Relaxed structures: Al0.5625Ga0.4375As0.4375Sb0.5625/Hg0.25Mg0.75S0.875Te0.125 on InP(110)

Each layer is strained to the substrate's lattice, and an alloy is one quasirandom cell.

Bulk Al0.5625Ga0.4375As0.4375Sb0.5625, strained in its (110) plane (9 Al, 7 As, 7 Ga and 9 Sb atoms), relaxed in r2SCAN+rVV10:
32
Lattice="8.3226 0 0 0 11.77 0 0 0 8.4285" pbc="T T T"
As 2.047 4.475 1.088
As 6.28 4.488 1.102
Al 0.01 5.898 1.062
As 2.027 10.221 1.09
Sb 6.273 10.241 1.085
Al 4.039 11.627 1.062
Ga 0.087 11.739 1.147
Al 4.156 5.796 1.157
Al 1.962 2.971 3.046
Al 6.369 2.952 3.036
As 0.019 1.483 3.093
Sb 4.151 1.5 3.108
As 0.022 7.308 3.123
As 4.134 7.332 3.091
Al 6.254 8.627 3.139
Ga 2.059 8.734 3.068
Al 4.148 5.989 5.139
Ga 0.006 0.106 5.152
Sb 2.052 4.445 5.242
Sb 6.281 4.457 5.238
Sb 2.043 10.242 5.244
Sb 6.284 10.24 5.232
Al 4.162 0.014 5.273
Ga 0.026 6.057 5.278
Sb 0.017 1.486 7.418
Sb 4.144 1.502 7.442
As 0.02 7.319 7.425
Sb 4.149 7.336 7.414
Ga 6.364 8.758 7.39
Ga 2.072 3.079 7.48
Al 6.249 3.076 7.514
Ga 1.967 8.826 7.479

A superlattice of the two layers (18 Al, 14 As, 14 Ga, 8 Hg, 24 Mg, 28 S, 18 Sb and 4 Te atoms), relaxed in r2SCAN:
128
Lattice="8.3226 0 0 0 11.77 0 0 0 33.0177" pbc="T T T"
Al 4.059 0.018 0.945
Sb 6.259 10.348 0.922
As 2.058 4.574 0.991
As 2.068 10.375 1.04
Ga 0.089 0.056 1.086
Al 0.056 6.005 1.125
Al 4.103 5.971 1.058
As 6.258 4.706 1.215
As 0.023 1.67 2.982
Sb 4.155 1.67 3.001
Al 1.98 3.166 3
As 4.139 7.521 2.989
Ga 2.077 8.951 3.037
Al 6.357 3.127 3.08
As 0.029 7.517 3.094
Al 6.252 8.846 3.056
Ga 0.008 0.291 5.048
Al 4.153 6.168 5.04
Al 4.166 0.197 5.184
Sb 2.057 4.624 5.207
Ga 0.034 6.243 5.227
Sb 2.047 10.43 5.221
Sb 6.286 10.419 5.186
Sb 6.285 4.645 5.252
Sb 0.017 1.668 7.327
Sb 4.152 7.514 7.327
Sb 4.151 1.679 7.368
Ga 2.077 3.256 7.447
As 0.023 7.507 7.372
Ga 6.363 8.945 7.357
Ga 1.974 9.006 7.445
Al 6.252 3.255 7.504
Al 4.044 0.05 9.431
Al 0.015 6.078 9.418
Ga 0.092 0.154 9.48
As 2.05 4.654 9.488
As 6.284 4.673 9.507
Al 4.158 5.979 9.502
As 2.036 10.411 9.477
Sb 6.274 10.424 9.5
As 0.027 1.676 11.425
Al 6.37 3.139 11.436
As 4.135 7.516 11.433
Sb 4.15 1.694 11.482
Al 1.967 3.179 11.475
As 0.029 7.496 11.458
Ga 2.064 8.923 11.453
Al 6.257 8.803 11.562
Ga 0.006 0.258 13.437
Al 4.152 6.157 13.456
Al 4.173 0.217 13.648
Sb 6.279 4.643 13.642
Ga 0.014 6.257 13.592
Sb 2.063 10.433 13.628
Sb 2.05 4.631 13.718
Sb 6.277 10.417 13.683
Sb 8.307 1.685 15.635
Sb 4.175 7.534 15.714
As 8.317 7.578 15.686
Ga 1.999 8.973 15.848
Sb 4.192 1.533 15.896
Ga 2.145 3.099 15.892
Al 6.184 3.197 15.877
Ga 6.33 9 15.922
Hg 0.04 5.853 17.579
Hg 0.008 0.036 17.745
Hg 4.097 5.85 17.815
S 6.252 4.208 17.885
S 2.107 10.154 17.874
S 2.062 4.172 17.96
S 6.195 10.153 17.957
Mg 4.138 11.534 18.008
Mg 6.245 2.5 19.697
Mg 2.214 8.821 19.945
S 4.123 1.225 19.981
Mg 2.076 2.695 19.976
Te 0.013 7.255 20.001
S 4.111 7.314 20.05
Mg 6.07 8.759 20.004
S 0.034 1.289 20.058
Te 6.197 4.297 21.781
S 2.124 4.177 22.001
Mg 3.943 5.845 21.991
S 2.097 10.178 21.988
S 6.207 10.193 22.001
Mg 0 11.518 21.965
Mg 4.144 11.57 22.003
Mg 0.2 5.661 22.201
S 0.093 1.214 23.941
Hg 6.205 2.553 23.876
Mg 6.236 8.628 23.934
S 4.029 1.179 24.004
Mg 2.09 2.684 23.966
S 0.021 7.286 24.001
S 4.127 7.283 23.969
Mg 2.075 8.673 23.968
S 6.138 10.112 25.923
S 2.104 4.071 25.989
S 6.205 4.091 25.993
Hg 8.305 5.572 26.024
Hg 4.162 5.668 26.002
S 2.195 10.092 25.965
Hg 0.025 11.485 26.032
Mg 4.142 11.565 25.982
Mg 6.233 2.484 27.829
S 4.125 1.202 28.005
Mg 2.098 2.673 28.01
Mg 2.261 8.843 28.028
Mg 6.054 8.808 27.972
S 0.038 1.264 28.111
S 4.134 7.288 28.095
Te 0.018 7.307 28.17
Te 6.203 4.222 29.93
S 2.132 4.158 30.011
Mg 3.968 5.787 30.028
S 6.212 10.202 29.982
S 2.108 10.208 30.065
Mg 4.164 11.609 30.07
Mg 8.321 11.564 30.097
Mg 0.197 5.589 30.298
Mg 6.248 8.567 31.843
Mg 2.079 8.741 32.049
S 0.097 1.304 32.091
S 4.083 1.304 32.063
Mg 2.094 2.789 32.064
S 4.107 7.217 32.08
S 0.054 7.228 32.156
Hg 6.281 2.913 32.391
